Relaxed structures from a DFT study of Sn on Ru's site at the basal ⟨a⟩ edge dislocation in Ru (P63/mmc)

They can include metastable forms and reference structures, such as a clean host or a free molecule. Learned potentials proposed many of the starting structures, and made any amorphous part.

The defect in the dipole's cell (Ru743Sn), relaxed in PBEsol with the first 500 atoms held:
744
Lattice="41.8698 0 0 0.0729 25.5336 2.3305 0 0 9.3219" pbc="T T T"
Ru 9.901 5.577 0.554
Ru 4.471 1.298 0.74
Ru 15.733 1.311 0.733
Ru 7.262 1.406 0.698
Ru 10.095 1.443 0.69
Ru 12.938 1.419 0.696
Ru 4.173 5.471 0.749
Ru 16.022 5.474 0.738
Ru 7.103 5.578 0.681
Ru 13.245 5.621 0.669
Ru 26.88 0.746 0.822
Ru 29.653 0.678 0.839
Ru 32.44 0.684 0.839
Ru 35.215 0.752 0.82
Ru 24.102 0.865 0.804
Ru 37.989 0.869 0.803
Ru 21.319 1.009 0.784
Ru 40.768 1.008 0.784
Ru 1.676 1.15 0.764
Ru 18.534 1.159 0.763
Ru 29.698 4.915 0.788
Ru 32.416 4.92 0.789
Ru 26.981 4.971 0.786
Ru 35.134 4.976 0.785
Ru 24.264 5.072 0.781
Ru 37.849 5.077 0.781
Ru 21.541 5.201 0.775
Ru 40.57 5.202 0.775
Ru 1.43 5.335 0.768
Ru 18.815 5.339 0.767
Ru 8.628 3.496 1.405
Ru 11.547 3.532 1.365
Ru 0.19 3.17 1.537
Ru 20.036 3.173 1.536
Ru 2.963 3.311 1.514
Ru 17.249 3.324 1.504
Ru 5.788 3.47 1.456
Ru 14.428 3.473 1.461
Ru 36.436 7.144 1.549
Ru 38.963 11.541 1.546
Ru 28.304 2.821 1.577
Ru 31.051 2.791 1.58
Ru 33.801 2.825 1.576
Ru 25.554 2.906 1.566
Ru 36.548 2.911 1.566
Ru 22.799 3.031 1.552
Ru 39.3 3.033 1.553
Ru 39.115 7.257 1.551
Ru 20.35 7.39 1.56
Ru 41.782 7.389 1.557
Ru 2.553 7.53 1.575
Ru 17.712 7.539 1.58
Ru 5.15 7.698 1.622
Ru 15.136 7.723 1.636
Ru 41.578 11.687 1.561
Ru 2.316 11.837 1.58
Ru 17.971 11.848 1.583
Ru 4.92 11.984 1.602
Ru 15.368 11.998 1.605
Ru 7.533 12.089 1.621
Ru 10.146 12.115 1.636
Ru 12.755 12.094 1.623
Ru 41.43 16 1.55
Ru 2.19 16.139 1.56
Ru 4.835 16.262 1.568
Ru 7.493 16.35 1.574
Ru 15.468 16.273 1.569
Ru 10.153 16.38 1.577
Ru 12.812 16.356 1.575
Ru 7.663 7.888 1.708
Ru 12.62 7.874 1.74
Ru 10.159 7.818 1.769
Ru 11.422 5.6 2.842
Ru 8.68 5.588 2.918
Ru 8.665 1.425 3.028
Ru 11.523 1.447 3.008
Ru 14.332 1.374 3.049
Ru 5.598 5.536 3.048
Ru 25.491 0.802 3.143
Ru 36.601 0.806 3.144
Ru 22.711 0.936 3.125
Ru 39.378 0.937 3.123
Ru 0.287 1.079 3.105
Ru 19.927 1.083 3.104
Ru 3.072 1.224 3.084
Ru 17.135 1.235 3.081
Ru 5.876 1.366 3.051
Ru 31.057 4.91 3.119
Ru 33.775 4.941 3.117
Ru 25.622 5.018 3.114
Ru 36.492 5.023 3.114
Ru 22.904 5.135 3.109
Ru 39.209 5.138 3.109
Ru 0.062 5.268 3.103
Ru 20.179 5.269 3.102
Ru 2.804 5.402 3.094
Ru 17.424 5.408 3.087
Ru 14.637 5.551 3.055
Ru 39.031 9.393 3.096
Ru 41.662 9.532 3.106
Ru 2.405 9.682 3.123
Ru 17.877 9.694 3.126
Ru 41.514 13.845 3.095
Ru 2.259 13.991 3.11
Ru 4.883 14.128 3.126
Ru 15.413 14.139 3.127
Ru 7.516 14.218 3.138
Ru 12.781 14.225 3.141
Ru 10.149 14.255 3.145
Ru 41.309 18.143 3.099
Ru 2.106 18.274 3.105
Ru 18.208 18.285 3.106
Ru 4.784 18.389 3.108
Ru 15.529 18.399 3.109
Ru 7.47 18.469 3.11
Ru 10.157 18.503 3.111
Ru 12.845 18.476 3.11
Ru 38.25 22.219 3.148
Ru 41.029 22.362 3.119
Ru 1.918 22.499 3.104
Ru 18.419 22.509 3.104
Ru 4.67 22.621 3.091
Ru 15.664 22.633 3.09
Ru 7.418 22.709 3.08
Ru 10.166 22.745 3.076
Ru 12.916 22.717 3.08
Ru 28.269 0.706 3.165
Ru 31.045 0.668 3.172
Ru 33.83 0.711 3.159
Ru 4.992 9.849 3.151
Ru 15.295 9.866 3.158
Ru 7.577 9.971 3.202
Ru 10.145 9.992 3.228
Ru 12.716 9.982 3.209
Ru 10.095 3.496 3.707
Ru 12.965 3.523 3.729
Ru 4.374 3.387 3.818
Ru 15.847 3.402 3.819
Ru 7.219 3.535 3.766
Ru 6.004 24.78 3.836
Ru 14.339 24.794 3.835
Ru 8.776 24.852 3.818
Ru 11.563 24.857 3.816
Ru 29.679 2.797 3.911
Ru 32.426 2.8 3.909
Ru 26.929 2.857 3.902
Ru 35.174 2.863 3.902
Ru 24.178 2.965 3.89
Ru 37.924 2.969 3.89
Ru 21.42 3.101 3.875
Ru 40.679 3.101 3.876
Ru 1.574 3.241 3.858
Ru 18.645 3.248 3.851
Ru 35.094 7.098 3.878
Ru 37.776 7.198 3.88
Ru 21.679 7.32 3.885
Ru 40.451 7.322 3.884
Ru 1.236 7.458 3.894
Ru 19.028 7.463 3.896
Ru 3.858 7.61 3.922
Ru 16.419 7.627 3.931
Ru 40.271 11.614 3.884
Ru 1.012 11.762 3.901
Ru 3.618 11.914 3.922
Ru 16.671 11.926 3.925
Ru 6.225 12.043 3.942
Ru 14.065 12.057 3.946
Ru 40.121 15.926 3.873
Ru 0.873 16.07 3.886
Ru 3.511 16.205 3.895
Ru 16.792 16.215 3.895
Ru 6.163 16.311 3.901
Ru 14.141 16.321 3.902
Ru 8.823 16.374 3.906
Ru 11.482 16.376 3.906
Ru 39.795 20.197 3.889
Ru 0.649 20.329 3.881
Ru 3.369 20.455 3.876
Ru 16.955 20.466 3.876
Ru 6.086 20.557 3.871
Ru 8.803 20.618 3.868
Ru 11.521 20.618 3.868
Ru 14.239 20.567 3.871
Ru 36.747 24.236 3.919
Ru 39.541 24.381 3.892
Ru 0.451 24.524 3.873
Ru 19.899 24.53 3.872
Ru 3.228 24.663 3.855
Ru 17.116 24.674 3.852
Ru 6.408 7.809 3.983
Ru 13.884 7.835 4.021
Ru 8.841 12.116 3.961
Ru 11.449 12.112 3.962
Ru 8.9 7.882 4.086
Ru 11.399 7.853 4.086
Ru 10.269 5.571 5.209
Ru 13.051 5.58 5.301
Ru 21.319 1.009 5.445
Ru 40.768 1.008 5.445
Ru 1.677 1.151 5.426
Ru 18.533 1.158 5.423
Ru 4.471 1.296 5.399
Ru 15.732 1.314 5.398
Ru 7.263 1.408 5.362
Ru 10.099 1.441 5.35
Ru 12.938 1.415 5.354
Ru 29.699 4.918 5.45
Ru 32.417 4.917 5.449
Ru 26.981 4.971 5.446
Ru 35.133 4.976 5.447
Ru 24.264 5.072 5.442
Ru 37.85 5.078 5.442
Ru 21.542 5.2 5.436
Ru 40.57 5.203 5.437
Ru 1.424 5.335 5.429
Ru 18.805 5.34 5.428
Ru 4.2 5.466 5.408
Ru 16.055 5.485 5.403
Ru 6.974 5.611 5.356
Ru 37.711 9.328 5.423
Ru 40.349 9.462 5.431
Ru 1.101 9.605 5.444
Ru 19.177 9.613 5.447
Ru 40.21 13.77 5.416
Ru 0.951 13.918 5.433
Ru 3.57 14.062 5.449
Ru 39.986 18.074 5.423
Ru 0.77 18.21 5.434
Ru 3.444 18.335 5.437
Ru 16.87 18.346 5.438
Ru 6.126 18.435 5.439
Ru 14.188 18.442 5.44
Ru 8.813 18.493 5.441
Ru 11.502 18.498 5.441
Ru 0.54 22.431 5.442
Ru 19.799 22.439 5.442
Ru 3.295 22.563 5.428
Ru 17.041 22.574 5.428
Ru 6.044 22.671 5.416
Ru 8.793 22.734 5.408
Ru 11.54 22.739 5.406
Ru 14.29 22.681 5.415
Ru 26.879 0.745 5.482
Ru 29.655 0.68 5.501
Ru 32.442 0.682 5.499
Ru 35.215 0.753 5.481
Ru 24.102 0.865 5.465
Ru 37.99 0.869 5.463
Ru 3.703 9.761 5.466
Ru 16.585 9.782 5.469
Ru 6.28 9.925 5.505
Ru 14.003 9.938 5.516
Ru 16.725 14.076 5.45
Ru 6.198 14.183 5.463
Ru 8.833 14.246 5.474
Ru 14.098 14.19 5.466
Ru 11.465 14.251 5.474
Ru 39.644 22.291 5.46
Ru 8.864 9.995 5.552
Ru 11.425 9.997 5.553
Ru 8.654 3.524 6.037
Ru 5.778 3.46 6.131
Ru 11.563 3.492 6.06
Ru 14.411 3.491 6.104
Ru 10.173 24.868 6.145
Ru 28.303 2.821 6.237
Ru 31.052 2.791 6.241
Ru 33.8 2.825 6.238
Ru 25.555 2.905 6.227
Ru 36.549 2.911 6.227
Ru 22.8 3.03 6.213
Ru 39.301 3.033 6.214
Ru 0.189 3.17 6.199
Ru 20.034 3.174 6.195
Ru 2.968 3.313 6.171
Ru 17.253 3.323 6.17
Ru 36.436 7.144 6.209
Ru 39.115 7.258 6.212
Ru 20.35 7.39 6.219
Ru 41.782 7.389 6.219
Ru 2.556 7.528 6.234
Ru 17.717 7.541 6.242
Ru 38.963 11.541 6.207
Ru 41.578 11.687 6.222
Ru 2.316 11.837 6.241
Ru 17.971 11.849 6.244
Ru 41.43 15.999 6.211
Ru 2.19 16.139 6.221
Ru 4.835 16.262 6.229
Ru 7.493 16.349 6.235
Ru 15.468 16.273 6.23
Ru 10.152 16.38 6.238
Ru 12.812 16.356 6.235
Ru 38.414 20.13 6.224
Ru 41.158 20.264 6.215
Ru 2.01 20.394 6.209
Ru 18.316 20.404 6.209
Ru 4.727 20.509 6.204
Ru 15.597 20.52 6.204
Ru 7.445 20.594 6.2
Ru 10.162 20.626 6.198
Ru 12.879 20.6 6.2
Ru 38.146 24.308 6.234
Ru 21.291 24.456 6.213
Ru 40.931 24.453 6.213
Ru 1.84 24.595 6.194
Ru 18.507 24.604 6.193
Ru 4.617 24.726 6.174
Ru 15.727 24.736 6.174
Ru 7.388 24.823 6.159
Ru 12.949 24.831 6.153
Ru 5.148 7.696 6.282
Ru 15.139 7.734 6.302
Ru 4.92 11.984 6.263
Ru 15.369 11.998 6.266
Ru 7.533 12.088 6.28
Ru 10.145 12.115 6.297
Ru 12.755 12.094 6.286
Ru 35.341 24.166 6.268
Ru 10.139 7.82 6.431
Ru 7.669 7.877 6.381
Ru 12.633 7.89 6.387
Ru 8.727 5.606 7.514
Ru 11.46 5.591 7.553
Ru 3.073 1.223 7.745
Ru 17.135 1.237 7.741
Ru 5.872 1.363 7.715
Ru 8.673 1.441 7.674
Ru 11.529 1.432 7.689
Ru 14.325 1.382 7.705
Ru 5.578 5.539 7.727
Ru 14.614 5.551 7.693
Ru 7.418 22.709 7.742
Ru 10.167 22.744 7.737
Ru 12.915 22.716 7.74
Ru 28.265 0.705 7.822
Ru 31.051 0.667 7.833
Ru 33.826 0.711 7.824
Ru 25.493 0.8 7.807
Ru 36.601 0.808 7.803
Ru 22.712 0.935 7.785
Ru 39.378 0.937 7.785
Ru 0.286 1.079 7.766
Ru 19.926 1.083 7.765
Ru 31.057 4.91 7.78
Ru 33.775 4.941 7.779
Ru 25.622 5.018 7.775
Ru 36.492 5.023 7.775
Ru 22.904 5.135 7.77
Ru 39.209 5.138 7.77
Ru 0.06 5.268 7.764
Ru 20.178 5.269 7.763
Ru 2.807 5.401 7.752
Ru 17.427 5.41 7.752
Ru 39.031 9.393 7.757
Ru 41.662 9.532 7.768
Ru 2.405 9.682 7.783
Ru 17.878 9.694 7.788
Ru 4.992 9.846 7.812
Ru 15.296 9.871 7.82
Ru 41.515 13.844 7.756
Ru 2.259 13.991 7.771
Ru 4.883 14.127 7.786
Ru 15.413 14.14 7.789
Ru 7.516 14.219 7.8
Ru 12.781 14.225 7.801
Ru 10.149 14.255 7.806
Ru 41.309 18.143 7.761
Ru 2.105 18.275 7.767
Ru 18.207 18.285 7.767
Ru 4.785 18.389 7.769
Ru 15.53 18.399 7.77
Ru 7.469 18.47 7.771
Ru 10.158 18.503 7.772
Ru 12.845 18.476 7.771
Ru 38.255 22.221 7.804
Ru 41.028 22.362 7.781
Ru 1.919 22.499 7.765
Ru 18.419 22.508 7.765
Ru 4.671 22.622 7.751
Ru 15.664 22.633 7.752
Ru 7.572 9.978 7.861
Ru 10.147 9.992 7.889
Ru 12.711 9.979 7.872
Ru 7.233 3.523 8.403
Ru 10.09 3.501 8.373
Ru 12.978 3.547 8.415
Ru 21.419 3.101 8.536
Ru 40.678 3.101 8.538
Ru 1.576 3.241 8.517
Ru 18.647 3.249 8.515
Ru 4.365 3.387 8.488
Ru 15.836 3.402 8.469
Ru 35.094 7.1 8.539
Ru 37.776 7.197 8.541
Ru 21.679 7.32 8.545
Ru 40.451 7.322 8.545
Ru 40.271 11.614 8.545
Ru 40.12 15.926 8.534
Ru 0.873 16.071 8.547
Ru 39.789 20.197 8.549
Ru 0.649 20.33 8.542
Ru 3.37 20.455 8.537
Ru 16.956 20.466 8.537
Ru 6.086 20.557 8.532
Ru 8.803 20.615 8.529
Ru 11.521 20.622 8.529
Ru 14.238 20.566 8.532
Ru 0.45 24.524 8.534
Ru 19.899 24.531 8.533
Ru 3.229 24.663 8.515
Ru 17.116 24.675 8.513
Ru 6.003 24.781 8.498
Ru 8.778 24.85 8.479
Ru 14.338 24.793 8.495
Ru 11.565 24.858 8.479
Ru 29.678 2.797 8.571
Ru 32.425 2.8 8.572
Ru 26.929 2.857 8.563
Ru 35.175 2.863 8.563
Ru 24.178 2.964 8.551
Ru 37.923 2.969 8.551
Ru 1.237 7.458 8.554
Ru 19.03 7.463 8.559
Ru 3.858 7.607 8.583
Ru 16.42 7.631 8.595
Ru 1.012 11.762 8.562
Ru 3.618 11.912 8.583
Ru 16.671 11.928 8.587
Ru 6.224 12.047 8.604
Ru 8.841 12.112 8.62
Ru 11.449 12.118 8.625
Ru 14.064 12.053 8.607
Ru 3.511 16.204 8.556
Ru 16.792 16.216 8.557
Ru 6.163 16.312 8.562
Ru 14.141 16.32 8.564
Ru 8.823 16.373 8.567
Ru 11.483 16.377 8.567
Ru 36.747 24.234 8.578
Ru 39.541 24.382 8.554
Ru 6.411 7.811 8.66
Ru 13.888 7.837 8.66
Ru 8.905 7.877 8.739
Ru 11.405 7.865 8.753
Ru 37.71 9.328 10.084
Ru 40.349 9.461 10.092
Ru 1.102 9.605 10.105
Ru 19.177 9.613 10.107
Ru 3.701 9.763 10.126
Ru 16.581 9.779 10.133
Ru 40.21 13.77 10.077
Ru 0.951 13.918 10.094
Ru 3.57 14.063 10.11
Ru 16.725 14.075 10.112
Ru 6.198 14.181 10.124
Ru 8.833 14.248 10.134
Ru 11.465 14.249 10.136
Ru 14.098 14.192 10.126
Ru 39.985 18.074 10.086
Ru 0.77 18.21 10.094
Ru 3.444 18.335 10.098
Ru 16.87 18.346 10.099
Ru 6.126 18.434 10.101
Ru 14.188 18.444 10.101
Ru 8.813 18.495 10.102
Ru 11.502 18.497 10.102
Ru 39.642 22.291 10.123
Ru 0.54 22.431 10.102
Ru 19.8 22.439 10.104
Ru 3.295 22.563 10.089
Ru 17.041 22.575 10.089
Ru 6.044 22.671 10.077
Ru 8.793 22.735 10.068
Ru 11.541 22.739 10.069
Ru 14.289 22.68 10.076
Ru 6.283 9.923 10.167
Ru 14.004 9.938 10.177
Ru 8.863 10.001 10.21
Ru 11.424 9.991 10.218
Ru 4.617 24.724 10.837
Ru 15.725 24.739 10.833
Ru 7.392 24.823 10.816
Ru 12.953 24.833 10.817
Ru 10.167 24.869 10.807
Ru 38.411 20.131 10.888
Ru 41.159 20.264 10.876
Ru 2.01 20.394 10.87
Ru 18.316 20.404 10.87
Ru 4.728 20.509 10.865
Ru 15.597 20.52 10.865
Ru 7.445 20.593 10.861
Ru 10.162 20.626 10.859
Ru 12.88 20.6 10.861
Ru 35.346 24.169 10.926
Ru 38.145 24.309 10.896
Ru 21.292 24.456 10.874
Ru 40.932 24.453 10.874
Ru 1.84 24.595 10.855
Ru 18.506 24.604 10.854
Sn 28.514 15.572 1.444
Ru 33.642 15.559 1.443
Ru 31.063 7.027 1.546
Ru 25.69 7.131 1.548
Ru 28.376 7.064 1.545
Ru 33.751 7.064 1.546
Ru 28.437 11.309 1.51
Ru 31.08 11.266 1.511
Ru 33.707 11.314 1.513
Ru 25.796 11.377 1.529
Ru 36.339 11.407 1.529
Ru 23.18 11.527 1.543
Ru 25.885 15.655 1.491
Ru 36.227 15.688 1.5
Ru 23.342 15.836 1.521
Ru 38.818 15.85 1.533
Ru 20.733 16.002 1.547
Ru 23.012 7.251 1.55
Ru 20.573 11.689 1.561
Ru 18.109 16.15 1.561
Ru 31.063 17.69 2.882
Ru 33.546 17.664 2.922
Ru 28.546 17.81 2.931
Ru 31.065 13.422 3.012
Ru 33.686 13.447 3.031
Ru 25.848 13.526 3.046
Ru 36.299 13.55 3.05
Ru 26.04 17.76 2.99
Ru 36.071 17.836 3.032
Ru 28.341 4.933 3.117
Ru 28.409 9.175 3.081
Ru 31.068 9.156 3.077
Ru 33.729 9.185 3.081
Ru 25.751 9.262 3.086
Ru 36.386 9.271 3.088
Ru 23.107 9.384 3.094
Ru 20.481 9.533 3.107
Ru 28.457 13.367 3.06
Ru 23.243 13.68 3.069
Ru 38.905 13.695 3.076
Ru 20.642 13.845 3.091
Ru 18.033 14.001 3.111
Ru 23.491 17.996 3.074
Ru 38.665 18.003 3.082
Ru 20.865 18.148 3.096
Ru 21.188 22.364 3.124
Ru 26.839 22.03 3.234
Ru 35.443 22.074 3.19
Ru 23.971 22.212 3.151
Ru 32.578 22.017 3.281
Ru 29.701 22.083 3.278
Ru 32.353 15.544 3.748
Ru 29.762 11.268 3.845
Ru 32.387 11.293 3.836
Ru 27.183 15.598 3.829
Ru 29.8 15.565 3.783
Ru 34.938 15.611 3.807
Ru 24.619 15.743 3.839
Ru 37.517 15.771 3.848
Ru 29.719 7.032 3.875
Ru 32.407 7.041 3.875
Ru 27.032 7.086 3.876
Ru 24.351 7.19 3.879
Ru 27.113 11.326 3.857
Ru 35.022 11.353 3.851
Ru 24.491 11.457 3.864
Ru 37.651 11.471 3.868
Ru 21.876 11.609 3.882
Ru 19.271 11.768 3.903
Ru 22.036 15.921 3.869
Ru 19.424 16.077 3.885
Ru 25.165 20.043 3.916
Ru 37.02 20.066 3.909
Ru 22.421 20.199 3.889
Ru 19.677 20.339 3.882
Ru 25.492 24.218 3.923
Ru 22.687 24.379 3.896
Ru 34.234 19.926 3.967
Ru 28.282 24.127 3.969
Ru 31.14 24.108 3.973
Ru 33.959 24.129 3.957
Ru 28.335 19.984 4.1
Ru 31.03 19.975 4.113
Ru 29.813 17.708 5.223
Ru 32.319 17.668 5.194
Ru 29.773 13.424 5.347
Ru 32.377 13.424 5.346
Ru 27.327 17.724 5.254
Ru 34.811 17.724 5.329
Ru 27.078 9.207 5.415
Ru 29.739 9.154 5.41
Ru 32.4 9.161 5.409
Ru 35.058 9.224 5.414
Ru 24.426 9.318 5.42
Ru 21.792 9.457 5.43
Ru 27.149 13.47 5.369
Ru 34.995 13.492 5.371
Ru 24.545 13.605 5.388
Ru 37.603 13.619 5.393
Ru 21.943 13.765 5.411
Ru 19.338 13.924 5.433
Ru 24.79 17.905 5.379
Ru 37.362 17.923 5.392
Ru 22.188 18.073 5.417
Ru 19.539 18.218 5.432
Ru 25.375 22.131 5.503
Ru 36.846 22.145 5.5
Ru 22.576 22.29 5.469
Ru 28.255 22.049 5.613
Ru 34.004 22.004 5.556
Ru 31.144 22.052 5.613
Ru 28.497 15.559 6.086
Ru 31.066 15.551 6.076
Ru 33.642 15.565 6.106
Ru 31.064 7.031 6.206
Ru 25.69 7.135 6.208
Ru 28.375 7.055 6.208
Ru 33.751 7.065 6.207
Ru 23.012 7.251 6.211
Ru 28.439 11.31 6.172
Ru 31.073 11.278 6.166
Ru 33.705 11.319 6.174
Ru 25.804 11.389 6.186
Ru 36.338 11.406 6.189
Ru 23.183 11.532 6.204
Ru 20.573 11.689 6.223
Ru 25.926 15.669 6.151
Ru 36.228 15.684 6.161
Ru 23.335 15.837 6.186
Ru 38.816 15.85 6.193
Ru 20.734 16.002 6.207
Ru 18.11 16.149 6.222
Ru 23.798 20.129 6.234
Ru 21.04 20.268 6.215
Ru 24.085 24.302 6.239
Ru 26.579 19.99 6.277
Ru 35.621 19.997 6.272
Ru 29.707 24.099 6.316
Ru 32.559 24.118 6.292
Ru 26.878 24.172 6.273
Ru 32.552 19.952 6.416
Ru 29.81 19.969 6.458
Ru 28.576 17.675 7.549
Ru 31.064 17.729 7.51
Ru 33.561 17.65 7.602
Ru 31.071 9.149 7.736
Ru 28.409 9.181 7.74
Ru 33.728 9.185 7.742
Ru 25.749 9.254 7.745
Ru 36.386 9.272 7.749
Ru 28.463 13.442 7.686
Ru 31.071 13.419 7.673
Ru 33.686 13.448 7.689
Ru 25.848 13.528 7.705
Ru 36.301 13.549 7.712
Ru 23.246 13.685 7.73
Ru 38.906 13.695 7.736
Ru 26.062 17.804 7.677
Ru 36.073 17.831 7.69
Ru 23.499 17.993 7.729
Ru 38.668 18.001 7.742
Ru 28.34 4.936 7.778
Ru 23.107 9.384 7.755
Ru 20.482 9.533 7.767
Ru 20.642 13.845 7.752
Ru 18.033 14.001 7.772
Ru 20.866 18.148 7.756
Ru 23.977 22.213 7.819
Ru 21.183 22.365 7.783
Ru 26.794 22.073 7.862
Ru 32.596 22.051 7.917
Ru 35.434 22.064 7.862
Ru 29.699 22.015 7.965
Ru 32.352 15.538 8.422
Ru 27.202 15.61 8.404
Ru 29.804 15.572 8.366
Ru 29.719 7.031 8.536
Ru 32.408 7.037 8.536
Ru 27.033 7.085 8.537
Ru 24.349 7.187 8.54
Ru 27.121 11.326 8.495
Ru 29.757 11.27 8.484
Ru 32.388 11.295 8.499
Ru 35.022 11.354 8.512
Ru 24.492 11.458 8.525
Ru 37.652 11.47 8.528
Ru 21.878 11.609 8.543
Ru 34.937 15.611 8.465
Ru 24.636 15.75 8.504
Ru 37.519 15.768 8.511
Ru 22.038 15.922 8.529
Ru 19.426 16.077 8.546
Ru 19.679 20.338 8.543
Ru 19.271 11.768 8.563
Ru 28.011 19.943 8.636
Ru 34.118 19.962 8.639
Ru 25.212 20.066 8.585
Ru 37.046 20.061 8.569
Ru 22.406 20.198 8.55
Ru 28.286 24.121 8.626
Ru 31.131 24.1 8.631
Ru 33.963 24.134 8.622
Ru 25.486 24.231 8.59
Ru 22.686 24.378 8.556
Ru 31.328 19.944 8.775
Ru 29.848 17.901 9.768
Ru 32.311 17.658 9.896
Ru 29.786 13.342 9.991
Ru 27.141 13.403 10.015
Ru 32.378 13.421 10.016
Ru 34.999 13.489 10.031
Ru 24.542 13.593 10.048
Ru 34.81 17.726 9.969
Ru 27.343 17.777 9.953
Ru 24.795 17.896 10.025
Ru 27.078 9.211 10.072
Ru 29.739 9.155 10.068
Ru 32.4 9.159 10.069
Ru 35.058 9.222 10.075
Ru 24.425 9.313 10.08
Ru 21.791 9.456 10.091
Ru 37.603 13.621 10.055
Ru 21.941 13.767 10.073
Ru 19.339 13.924 10.093
Ru 37.363 17.924 10.056
Ru 22.186 18.073 10.078
Ru 19.54 18.218 10.094
Ru 22.573 22.288 10.126
Ru 28.247 21.995 10.237
Ru 33.993 22.017 10.235
Ru 25.386 22.138 10.179
Ru 36.854 22.144 10.154
Ru 31.149 22.049 10.266
Ru 31.092 15.556 10.736
Ru 35.631 19.997 10.915
Ru 23.796 20.125 10.887
Ru 21.041 20.269 10.876
Ru 26.897 24.152 10.943
Ru 24.083 24.299 10.902
Ru 26.589 19.987 10.961
Ru 29.694 24.11 10.951
Ru 32.555 24.102 10.967
Ru 32.561 19.943 11.104
Ru 29.79 19.978 11.143
